Relaxed structures from a DFT study of CH2NC(CH3)NC adsorbed on Ni-terminated δ-Ni2Si(100) (axes b < a < c)

They can include metastable forms and reference structures, such as a clean host or a free molecule. Learned potentials proposed many of the starting structures, and made any amorphous part.

A slab (C4H5N2Ni48Si24), relaxed in rev-vdW-DF2 with the first 32 atoms held:
83
Lattice="10.2355 0 0 -0.551 10.2207 0 0 0 25" pbc="T T F"
Ni 0.311 1.679 6
Ni 7.85 4.234 6
Ni 5.154 6.789 6
Ni 2.457 9.344 6
Ni 4.737 0.949 6.646
Ni 2.041 3.504 6.646
Ni 9.58 6.059 6.646
Ni 6.883 8.614 6.646
Si 9.008 0.055 6.872
Si 6.311 2.61 6.872
Si 3.615 5.165 6.872
Si 0.918 7.72 6.872
Si 2.542 1.332 7.232
Si -0.155 3.887 7.232
Si 7.384 6.443 7.232
Si 4.687 8.998 7.232
Ni 8.507 2.226 7.459
Ni 5.81 4.782 7.459
Ni 3.114 7.337 7.459
Ni 0.417 9.892 7.459
Ni 6.777 0.401 8.104
Ni 4.081 2.956 8.104
Ni 1.384 5.511 8.104
Ni 8.923 8.067 8.104
Ni 0.762 2.154 8.508
Ni 8.3 4.709 8.508
Ni 5.604 7.264 8.508
Ni 2.907 9.819 8.508
Ni 9.268 0.329 9.154
Ni 6.571 2.884 9.154
Ni 3.874 5.439 9.154
Ni 1.178 7.994 9.154
Si 5.006 1.211 9.334
Si 2.3 3.772 9.31
Si 9.827 6.338 9.299
Si 7.134 8.891 9.348
Si 3.352 7.588 9.731
Si 8.742 2.467 9.783
Si 6.04 5.021 9.794
Si 0.653 10.139 9.79
Ni 2.782 1.575 9.917
Ni 0.091 4.154 9.889
Ni 7.608 6.693 9.926
Ni 4.92 9.241 9.946
Ni 7.21 0.839 10.537
Ni 9.314 8.54 10.526
Ni 4.514 3.348 10.561
Ni 1.826 6.006 10.613
Ni 0.37 1.755 11.044
Ni 7.916 4.269 11.044
Ni 5.095 6.824 11.073
Ni 2.497 9.27 11.094
Ni 2.018 3.522 11.538
Ni 9.568 6.051 11.517
Ni 4.7 0.908 11.562
Ni 6.844 8.568 11.581
Si 3.593 5.104 12.01
Si 0.863 7.708 12.066
Si 2.538 1.324 12.233
Ni 8.5 2.189 12.226
Si 6.263 2.515 12.221
Si -0.17 3.892 12.205
Ni 5.82 4.745 12.199
Ni 0.376 9.909 12.212
Si 7.375 6.421 12.26
Si 4.647 8.949 12.273
Si 8.363 10.185 12.285
Ni 3.064 7.235 12.592
Ni 6.723 0.346 12.888
Ni 8.913 8.017 12.869
Ni 4.063 2.938 12.958
Ni 1.272 5.517 13.018
C 3.422 3.486 14.514
C 2.772 6.811 14.563
N 1.578 6.115 14.861
H 3.699 6.336 14.922
H 2.671 7.867 14.852
C 1.522 4.826 15.166
N 2.699 4.043 15.303
H 0.127 3.201 15.422
H 9.655 4.847 15.549
C 0.293 4.226 15.781
H 0.425 4.181 16.875

A slab (C4H5N2Ni48Si24), relaxed in rev-vdW-DF2 with the first 32 atoms held:
83
Lattice="10.2355 0 0 -0.551 10.2207 0 0 0 25" pbc="T T F"
Ni 0.311 1.679 6
Ni 7.85 4.234 6
Ni 5.154 6.789 6
Ni 2.457 9.344 6
Ni 4.737 0.949 6.646
Ni 2.041 3.504 6.646
Ni 9.58 6.059 6.646
Ni 6.883 8.614 6.646
Si 9.008 0.055 6.872
Si 6.311 2.61 6.872
Si 3.615 5.165 6.872
Si 0.918 7.72 6.872
Si 2.542 1.332 7.232
Si -0.155 3.887 7.232
Si 7.384 6.443 7.232
Si 4.687 8.998 7.232
Ni 8.507 2.226 7.459
Ni 5.81 4.782 7.459
Ni 3.114 7.337 7.459
Ni 0.417 9.892 7.459
Ni 6.777 0.401 8.104
Ni 4.081 2.956 8.104
Ni 1.384 5.511 8.104
Ni 8.923 8.067 8.104
Ni 0.762 2.154 8.508
Ni 8.3 4.709 8.508
Ni 5.604 7.264 8.508
Ni 2.907 9.819 8.508
Ni 9.268 0.329 9.154
Ni 6.571 2.884 9.154
Ni 3.874 5.439 9.154
Ni 1.178 7.994 9.154
Si 2.299 3.774 9.322
Si 9.839 6.332 9.348
Si 7.144 8.882 9.326
Si 4.986 1.223 9.35
Si 8.735 2.46 9.789
Si 6.032 5.019 9.789
Si 3.336 7.579 9.799
Si 0.65 10.127 9.771
Ni 0.081 4.137 9.908
Ni 7.611 6.681 9.922
Ni 4.923 9.243 9.91
Ni 2.773 1.586 9.953
Ni 1.805 5.952 10.54
Ni 9.321 8.475 10.507
Ni 7.172 0.832 10.566
Ni 4.487 3.41 10.588
Ni 0.373 1.726 11.031
Ni 7.903 4.279 11.028
Ni 5.2 6.837 11.042
Ni 2.513 9.402 11.063
Ni 4.679 0.937 11.583
Ni 2.069 3.502 11.553
Ni 9.566 6.029 11.579
Ni 6.861 8.61 11.557
Si 6.276 2.556 12.101
Ni 0.37 9.804 12.126
Ni 8.511 2.216 12.21
Si -0.127 3.863 12.236
Ni 5.816 4.777 12.224
Ni 3.106 7.313 12.23
Si 4.69 9.007 12.239
Si 8.413 10.212 12.187
Si 2.411 1.33 12.332
Si 3.571 5.096 12.308
Si 7.376 6.446 12.255
Si 0.865 7.622 12.298
Ni 1.37 5.465 12.903
Ni 8.892 8.033 12.881
Ni 6.796 0.405 12.977
Ni 4.155 2.931 12.986
C 2.205 1.581 14.292
H 1.491 2.409 14.405
C 6.294 0.902 14.578
N 3.579 1.975 14.587
H 1.86 0.693 14.841
N 5.589 1.276 15.496
C 4.206 1.357 15.547
H 2.925 9.756 16.416
C 3.561 0.606 16.67
H 2.561 0.991 16.9
H 4.2 0.679 17.559

A slab (C4H5N2Ni48Si24), relaxed in rev-vdW-DF2 with the first 32 atoms held:
83
Lattice="10.2355 0 0 -0.551 10.2207 0 0 0 25" pbc="T T F"
Ni 0.311 1.679 6
Ni 7.85 4.234 6
Ni 5.154 6.789 6
Ni 2.457 9.344 6
Ni 4.737 0.949 6.646
Ni 2.041 3.504 6.646
Ni 9.58 6.059 6.646
Ni 6.883 8.614 6.646
Si 9.008 0.055 6.872
Si 6.311 2.61 6.872
Si 3.615 5.165 6.872
Si 0.918 7.72 6.872
Si 2.542 1.332 7.232
Si -0.155 3.887 7.232
Si 7.384 6.443 7.232
Si 4.687 8.998 7.232
Ni 8.507 2.226 7.459
Ni 5.81 4.782 7.459
Ni 3.114 7.337 7.459
Ni 0.417 9.892 7.459
Ni 6.777 0.401 8.104
Ni 4.081 2.956 8.104
Ni 1.384 5.511 8.104
Ni 8.923 8.067 8.104
Ni 0.762 2.154 8.508
Ni 8.3 4.709 8.508
Ni 5.604 7.264 8.508
Ni 2.907 9.819 8.508
Ni 9.268 0.329 9.154
Ni 6.571 2.884 9.154
Ni 3.874 5.439 9.154
Ni 1.178 7.994 9.154
Si 4.984 1.232 9.335
Si 2.304 3.77 9.348
Si 9.845 6.321 9.299
Si 7.137 8.888 9.311
Si 0.655 10.143 9.731
Si 8.734 2.468 9.794
Si 6.038 5.029 9.783
Si 3.347 7.586 9.791
Ni 2.772 1.577 9.946
Ni 0.083 4.124 9.926
Ni 7.637 6.702 9.889
Ni 4.917 9.25 9.918
Ni 4.495 3.412 10.537
Ni 1.835 5.927 10.526
Ni 7.144 0.855 10.562
Ni 9.393 8.534 10.613
Ni 7.881 4.301 11.043
Ni 5.227 6.851 11.044
Ni 0.349 1.622 11.073
Ni 2.38 9.38 11.094
Ni 9.572 6.047 11.517
Ni 6.902 8.592 11.538
Ni 4.699 0.909 11.562
Ni 1.996 3.462 11.581
Si 8.948 0.029 12.01
Si 0.909 7.663 12.067
Ni 8.469 2.235 12.2
Si 6.219 2.556 12.222
Ni 5.773 4.773 12.226
Si 7.389 6.427 12.205
Ni 3.133 7.296 12.211
Si 4.68 8.993 12.233
Si 2.494 1.289 12.273
Si -0.176 3.877 12.26
Si 3.529 5.066 12.285
Ni 0.317 9.836 12.592
Ni 4.028 2.899 12.888
Ni 1.335 5.498 12.869
Ni 6.761 0.382 12.959
Ni 8.936 7.953 13.019
C 6.79 9.991 14.517
C -0.093 9.526 14.564
H 10.168 0.206 14.921
N 9.515 8.295 14.863
H 0.968 9.485 14.852
C 8.232 8.166 15.169
N 7.384 9.296 15.304
H 6.689 6.68 15.428
H 8.374 6.069 15.555
C 7.704 6.905 15.786
H 7.652 7.035 16.88

A slab (C4H5N2Ni48Si24), relaxed in rev-vdW-DF2 with the first 32 atoms held:
83
Lattice="10.2355 0 0 -0.551 10.2207 0 0 0 25" pbc="T T F"
Ni 0.311 1.679 6
Ni 7.85 4.234 6
Ni 5.154 6.789 6
Ni 2.457 9.344 6
Ni 4.737 0.949 6.646
Ni 2.041 3.504 6.646
Ni 9.58 6.059 6.646
Ni 6.883 8.614 6.646
Si 9.008 0.055 6.872
Si 6.311 2.61 6.872
Si 3.615 5.165 6.872
Si 0.918 7.72 6.872
Si 2.542 1.332 7.232
Si -0.155 3.887 7.232
Si 7.384 6.443 7.232
Si 4.687 8.998 7.232
Ni 8.507 2.226 7.459
Ni 5.81 4.782 7.459
Ni 3.114 7.337 7.459
Ni 0.417 9.892 7.459
Ni 6.777 0.401 8.104
Ni 4.081 2.956 8.104
Ni 1.384 5.511 8.104
Ni 8.923 8.067 8.104
Ni 0.762 2.154 8.508
Ni 8.3 4.709 8.508
Ni 5.604 7.264 8.508
Ni 2.907 9.819 8.508
Ni 9.268 0.329 9.154
Ni 6.571 2.884 9.154
Ni 3.874 5.439 9.154
Ni 1.178 7.994 9.154
Si 2.294 3.773 9.328
Si 9.842 6.322 9.323
Si 7.136 8.895 9.325
Si 4.995 1.219 9.355
Si 8.731 2.467 9.772
Si 6.051 5.015 9.786
Si 3.339 7.58 9.776
Si 0.632 10.135 9.797
Ni 2.777 1.581 9.916
Ni 7.623 6.7 9.89
Ni 4.914 9.236 9.931
Ni 0.084 4.132 9.951
Ni 7.16 0.822 10.512
Ni 4.499 3.397 10.537
Ni 1.811 5.949 10.582
Ni 9.333 8.482 10.582
Ni 7.933 4.308 11.044
Ni 5.215 6.825 11.035
Ni 2.495 9.416 11.027
Ni 0.351 1.743 11.062
Ni 4.708 0.936 11.595
Ni 1.996 3.52 11.564
Ni 9.615 6.026 11.557
Ni 6.887 8.597 11.552
Ni 8.428 2.183 12.119
Si 3.617 5.126 12.119
Si 8.958 0.001 12.231
Si 2.506 1.361 12.249
Ni 5.829 4.747 12.224
Si 7.398 6.425 12.196
Ni 3.135 7.367 12.184
Si 0.877 7.67 12.152
Ni 0.406 9.877 12.224
Si 6.218 2.53 12.331
Si 4.71 9.001 12.262
Si -0.203 3.854 12.36
Ni 6.764 0.364 12.896
Ni 4.025 2.96 12.891
Ni 1.536 5.556 12.985
Ni 8.886 8.024 12.98
C -0.164 3.973 14.335
C 9.342 7.347 14.544
H -0.017 2.945 14.705
H 9.115 4.381 14.703
N 0.998 4.763 14.705
C 0.937 5.981 15.183
N -0.297 6.672 15.354
H 2.204 7.686 15.546
H 3.032 6.092 15.608
C 2.111 6.635 15.85
H 1.95 6.613 16.942
